Cd3PBi (Pmm2)

Cd3PBi was derived from Zn3PSb (Pmm2; itself a randomly generated crystal) by replacing Zn by Cd, then replacing Sb by Bi.

Method
The geometry is from PBEsol (VASP, 450 eV cutoff) under symmetry constraints. Values from the machine-learned potential PET-OMAD-S follow a separate relaxation.

Computing times, on virtual CPUs of a shared server
Method | k-points | One run
PBEsol (VASP) | 9×8×6 | 4.4 min on 1 CPU
MS2 (VASP) | 9×8×6 | 4.6 min on 4 CPUs
PET-OMAD-S | n/a | under 1 s on 1 CPU
One run is the wall time to compute the 5-atom cell from scratch, at fixed geometry with those k-points, plus any analysis of its bands, orbitals and charges, which differs between methods.

The density of states is a broadened average over interpolated bands, and can be 20% or more from the value at the Fermi level itself. The formation energy's elemental references include orthorhombic P.

Structure
The crystal is orthorhombic, Pmm2 (No. 25), with a = 4.247 Å, b = 4.606 Å, c = 6.950 Å. Its sites are P 1b (0, 1/2, 0.376); Cd 1d (1/2, 1/2, 0.131), 1d (1/2, 1/2, 0.599), 1a (0, 0, 0.174); Bi 1c (1/2, 0, 0.864).

Properties
Property | PBEsol | PET-OMAD-S
Formation energy (eV/atom) | 0.112 | 0.102
Volume per atom (Å³) | 27.19 | 27.06
Density of states at E_F (states/eV per atom) | 0.24 | n/a

It has no band gap in PBEsol.

Stability
At 0 K, PET-OMAD-S finds it unstable, with imaginary vibration in a supercell of 80 atoms (down to 39i cm⁻¹). In PBEsol it is unstable against its elements.